Relaxed point defects in Ti3GaC (Cmcm)

Each is one defect in a periodic cell, named by the atoms that it adds and removes. Nearby atoms may have rearranged, and its site needn't be the most stable one. Unless it was free, the lattice is the bulk crystal's, which may come from another functional.

Sc in place of one Ti atom (C12Ga12ScTi35), relaxed in PBEsol:
60
Lattice="-9.3274 0 0 0 -10.5756 0 4.6637 5.2878 8.3637" pbc="T T T"
C -7.773 -5.292 0
C -4.664 -5.27 0.017
C -1.554 -5.292 0
C -6.222 -0.003 0
C -3.106 -0.003 0
Ti 0 -6.651 0.339
Ti -6.21 -6.634 0.335
Ti -3.117 -6.634 0.335
Ti -7.774 -1.365 0.301
Ti -4.664 -1.359 0.34
Ti -1.553 -1.365 0.301
Ga -7.722 -7.906 2.091
Ga -4.664 -7.937 2.091
Ga -1.605 -7.906 2.091
Ti -7.777 -4.882 2.091
Ti -1.55 -4.882 2.091
Ti -4.664 -4.845 2.091
Ga 0 -2.653 2.091
Ga -6.246 -2.637 2.091
Ga -3.081 -2.637 2.091
Ti -6.185 0.408 2.091
Ti -3.143 0.408 2.091
Sc 0 0.444 2.091
Ti 0 -6.651 3.843
Ti -6.21 -6.634 3.847
Ti -3.117 -6.634 3.847
Ti -4.664 -1.359 3.842
Ti -1.553 -1.365 3.881
Ti 1.553 -1.365 3.881
C -4.664 -5.27 4.165
C -1.554 -5.292 4.182
C 1.554 -5.292 4.182
C -6.222 -0.003 4.182
C -3.106 -0.003 4.182
C 0 -0.016 4.253
Ti -6.226 -3.927 4.517
Ti -3.101 -3.927 4.517
Ti 0 -3.942 4.518
Ti -4.664 1.347 4.52
Ti -1.556 1.349 4.541
Ti 1.556 1.349 4.541
Ti -4.664 -5.707 6.231
Ti -1.552 -5.706 6.27
Ti 1.552 -5.706 6.27
Ga -4.664 -2.634 6.265
Ga -1.549 -2.639 6.278
Ga 1.549 -2.639 6.278
Ti -3.112 -0.419 6.275
Ti 0 -0.419 6.315
Ti 3.112 -0.419 6.275
Ga -3.114 2.649 6.267
Ga 3.114 2.649 6.267
Ga 0 2.654 6.28
Ti -3.108 -3.939 8.004
Ti 0 -3.94 8.025
Ti 3.108 -3.939 8.004
Ti -4.664 1.346 8.027
Ti -1.562 1.36 8.029
Ti 1.562 1.36 8.029
C -4.664 -5.303 8.293

Sc in place of one Ga atom (C12Ga11ScTi36), relaxed in PBEsol:
60
Lattice="-9.3274 0 0 0 -10.5756 0 4.6637 5.2878 8.3637" pbc="T T T"
C -6.208 -10.561 0
C -3.12 -10.561 0
C 0 -10.561 0.002
C -4.664 -5.257 0.005
Ti 0 -6.673 0.329
Ti -6.196 -6.638 0.332
Ti -3.131 -6.638 0.332
Ti -7.748 -1.326 0.285
Ti -1.579 -1.326 0.285
Ti -4.664 -1.356 0.363
Ga -7.746 -7.933 2.091
Ga -4.664 -7.95 2.091
Ga -1.581 -7.933 2.091
Ti -7.739 -4.972 2.091
Ti -1.589 -4.972 2.091
Ti -4.664 -4.836 2.091
Ga -6.273 -2.651 2.091
Ga -3.054 -2.651 2.091
Sc 0 -2.655 2.091
Ti -6.217 0.417 2.091
Ti -3.11 0.417 2.091
Ti 0 0.467 2.091
Ti -4.664 -1.356 3.818
Ti 0 -6.673 3.853
Ti -6.196 -6.638 3.85
Ti -3.131 -6.638 3.85
Ti -1.579 -1.326 3.897
Ti 1.579 -1.326 3.897
C -4.664 -5.257 4.177
C -1.555 -5.332 4.196
C 1.555 -5.332 4.196
C -6.208 0.015 4.182
C -3.12 0.015 4.182
C 0 0.015 4.179
Ti -6.267 -3.92 4.492
Ti -3.061 -3.92 4.492
Ti -4.664 1.358 4.522
Ti -1.555 1.364 4.53
Ti 1.555 1.364 4.53
Ti 0 -3.983 4.578
Ga -4.664 -2.655 6.241
Ti -4.664 -5.656 6.266
Ti -1.551 -5.716 6.282
Ti 1.551 -5.716 6.282
Ga -1.546 -2.62 6.288
Ga 1.546 -2.62 6.288
Ti -3.113 -0.428 6.263
Ti 0 -0.368 6.279
Ti 3.113 -0.428 6.263
Ga 0 2.633 6.305
Ga -3.118 2.667 6.258
Ga 3.118 2.667 6.258
Ti -3.109 -3.924 8.015
Ti 0 -3.93 8.023
Ti 3.109 -3.924 8.015
Ti -4.664 1.305 7.967
Ti -1.603 1.368 8.054
Ti 1.603 1.368 8.054
C -3.109 -0.044 8.349
C 3.109 -0.044 8.349

Sc in place of one C atom (C11Ga12ScTi36), relaxed in PBEsol:
60
Lattice="-9.3274 0 0 0 -10.5756 0 4.6637 5.2878 8.3637" pbc="T T T"
Ti -6.181 -6.634 0.239
Ti -3.138 -6.634 0.239
Ti -7.476 -1.559 0.212
Ti -1.843 -1.558 0.212
Ti -4.659 -1.332 0.35
Ti 0.004 -6.684 0.354
Sc 0.004 -0.453 0.976
Ga -4.66 -7.916 2.075
Ga -7.544 -7.764 2.055
Ga -1.776 -7.764 2.054
Ti -7.743 -4.903 2.06
Ti -4.66 -4.911 2.088
Ti -1.576 -4.903 2.06
Ga 0.004 -2.799 2.089
Ga -6.159 -2.698 2.124
Ga -3.16 -2.699 2.124
Ti -6.237 0.426 2.059
Ti -3.082 0.426 2.059
Ti 0.004 1.137 2.481
Ti 0.004 -6.683 3.787
Ti -4.66 -1.351 3.831
Ti -1.507 -1.304 3.761
Ti 1.516 -1.304 3.761
Ti -6.168 -6.625 3.899
Ti -3.151 -6.625 3.899
C -1.556 -5.301 4.152
C 1.564 -5.301 4.152
C -4.66 -5.249 4.212
C -6.222 -0.009 4.15
C -3.097 -0.009 4.15
C 0.004 0.04 4.246
Ti 0.004 -3.97 4.484
Ti -6.226 -3.922 4.51
Ti -3.093 -3.922 4.51
Ti -4.66 1.339 4.47
Ti -1.591 1.382 4.575
Ti 1.599 1.382 4.575
Ti -1.538 -5.706 6.232
Ti 1.547 -5.706 6.232
Ga -1.527 -2.621 6.211
Ga 1.535 -2.622 6.211
Ti -3.121 -0.446 6.244
Ti 3.129 -0.446 6.244
Ga -3.161 2.631 6.227
Ga 3.169 2.631 6.228
Ti -4.66 -5.666 6.307
Ga -4.66 -2.674 6.286
Ti 0.004 -0.396 6.27
Ga 0.004 2.678 6.286
Ti -3.02 -3.903 8.013
Ti 0.004 -3.911 7.994
Ti 3.028 -3.902 8.013
Ti -4.66 1.344 8.034
Ti -1.566 1.354 8.001
Ti 1.575 1.354 8.001
C -1.509 -5.265 8.323
C 1.517 -5.264 8.323
C -3.113 -0.026 8.328
C 3.121 -0.027 8.328
C 0.004 0.035 8.357
